Relaxed surfaces of HfPd2MgCd (C2/m)

Miller indices refer to the conventional cell with roughly a = 16.0 Å, b = 3.4 Å, c = 6.8 Å, beta = 102.2°. A slab's termination, or an adsorbate's site, needn't be the most stable one. Unless it was free, the lattice is the bulk crystal's, which may come from another functional.

A (100) slab (2 Cd, 2 Hf, 2 Mg and 4 Pd atoms), relaxed in RPBE:
10
Lattice="3.4629 0 0 0 6.883 0 0 0 21.1952" pbc="T T F"
Mg 0 1.775 7.532
Cd 0 5.221 7.46
Pd 1.731 0.15 9.089
Pd 1.731 3.399 9.088
Hf 0 1.775 10.639
Hf 0 5.215 10.556
Pd 1.731 3.592 12.107
Pd 1.731 6.84 12.106
Cd 0 1.769 13.735
Mg 0 5.215 13.664

A (100) slab with H added as an adsorbate (4 Cd, 1 H, 4 Hf, 4 Mg and 8 Pd atoms), relaxed in RPBE with the first 12 atoms held:
21
Lattice="-6.9259 0 0 -3.4629 -6.883 0 0 0 21.1952" pbc="T T F"
Cd -6.926 -1.662 6.21
Cd -3.463 -1.662 6.21
Mg -6.926 -5.108 6.282
Mg -3.463 -5.108 6.282
Pd -8.657 -6.733 7.839
Pd -5.194 -6.733 7.839
Pd -8.657 -3.484 7.838
Pd -5.194 -3.484 7.838
Hf -6.926 -1.668 9.306
Hf -3.463 -1.668 9.306
Hf -6.926 -5.108 9.389
Hf -3.463 -5.108 9.389
Pd -5.195 -6.834 10.761
Pd -1.733 -3.384 10.762
Pd -5.195 -3.231 10.897
Pd -5.195 -0.103 10.895
Cd -6.928 -5.109 12.427
Cd -3.464 -5.109 12.427
Mg -7.138 -1.667 12.513
Mg -3.254 -1.667 12.513
H -1.733 -1.666 13.76

A (100) slab with H added as an adsorbate (4 Cd, 1 H, 4 Hf, 4 Mg and 8 Pd atoms), relaxed in RPBE with the first 12 atoms held:
21
Lattice="-6.9259 0 0 -3.4629 -6.883 0 0 0 21.1952" pbc="T T F"
Cd -6.926 -1.662 6.21
Cd -3.463 -1.662 6.21
Mg -6.926 -5.108 6.282
Mg -3.463 -5.108 6.282
Pd -8.657 -6.733 7.839
Pd -5.194 -6.733 7.839
Pd -8.657 -3.484 7.838
Pd -5.194 -3.484 7.838
Hf -6.926 -1.668 9.306
Hf -3.463 -1.668 9.306
Hf -6.926 -5.108 9.389
Hf -3.463 -5.108 9.389
Pd -5.1 -3.286 10.776
Pd -1.826 -3.286 10.776
Pd -5.204 -0.047 10.871
Pd -1.722 -0.047 10.871
Cd -3.463 -5.164 12.43
Mg -3.463 -1.617 12.381
Cd -6.926 -4.954 12.509
Mg -6.926 -1.914 12.482
H -6.926 -3.448 13.793

A (100) slab with H added as an adsorbate (4 Cd, 1 H, 4 Hf, 4 Mg and 8 Pd atoms), relaxed in RPBE with the first 12 atoms held:
21
Lattice="-6.9259 0 0 -3.4629 -6.883 0 0 0 21.1952" pbc="T T F"
Cd -6.926 -1.662 6.21
Cd -3.463 -1.662 6.21
Mg -6.926 -5.108 6.282
Mg -3.463 -5.108 6.282
Pd -8.657 -6.733 7.839
Pd -5.194 -6.733 7.839
Pd -8.657 -3.484 7.838
Pd -5.194 -3.484 7.838
Hf -6.926 -1.668 9.306
Hf -3.463 -1.668 9.306
Hf -6.926 -5.108 9.389
Hf -3.463 -5.108 9.389
Pd -5.182 -3.296 10.82
Pd -1.743 -3.294 10.82
Pd -5.211 -0.038 10.821
Pd -1.714 -0.036 10.822
Cd -6.928 -5.111 12.404
Mg -6.923 -1.66 12.364
Mg -3.463 -1.677 12.362
Cd -3.463 -5.107 12.585
H -3.466 -5.095 14.347

A (100) slab with CO added as an adsorbate (1 C, 4 Cd, 4 Hf, 4 Mg, 1 O and 8 Pd atoms), relaxed in RPBE with the first 12 atoms held:
22
Lattice="-6.9259 0 0 -3.4629 -6.883 0 0 0 21.1952" pbc="T T F"
Cd -6.926 -1.662 6.21
Cd -3.463 -1.662 6.21
Mg -6.926 -5.108 6.282
Mg -3.463 -5.108 6.282
Pd -8.657 -6.733 7.839
Pd -5.194 -6.733 7.839
Pd -8.657 -3.484 7.838
Pd -5.194 -3.484 7.838
Hf -6.926 -1.668 9.306
Hf -3.463 -1.668 9.306
Hf -6.926 -5.108 9.389
Hf -3.463 -5.108 9.389
Pd -5.199 -3.29 10.839
Pd -1.727 -3.289 10.839
Pd -5.199 -0.044 10.838
Pd -1.727 -0.045 10.838
Cd -6.926 -5.112 12.443
Cd -3.463 -5.105 12.443
Mg -6.926 -1.667 12.39
Mg -3.463 -1.667 12.425
C -3.46 -1.667 14.66
O -3.458 -1.667 15.814

A (100) slab with CO added as an adsorbate (1 C, 4 Cd, 4 Hf, 4 Mg, 1 O and 8 Pd atoms), relaxed in RPBE with the first 12 atoms held:
22
Lattice="-6.9259 0 0 -3.4629 -6.883 0 0 0 21.1952" pbc="T T F"
Cd -6.926 -1.662 6.21
Cd -3.463 -1.662 6.21
Mg -6.926 -5.108 6.282
Mg -3.463 -5.108 6.282
Pd -8.657 -6.733 7.839
Pd -5.194 -6.733 7.839
Pd -8.657 -3.484 7.838
Pd -5.194 -3.484 7.838
Hf -6.926 -1.668 9.306
Hf -3.463 -1.668 9.306
Hf -6.926 -5.108 9.389
Hf -3.463 -5.108 9.389
Pd -1.731 -3.328 10.785
Pd -1.731 -0.002 10.784
Pd -5.194 -3.262 10.88
Pd -5.194 -0.073 10.88
Cd -6.928 -5.107 12.448
Cd -3.46 -5.107 12.448
Mg -7.007 -1.666 12.469
Mg -3.382 -1.666 12.469
C -1.731 -1.66 14.335
O -1.731 -1.659 15.503
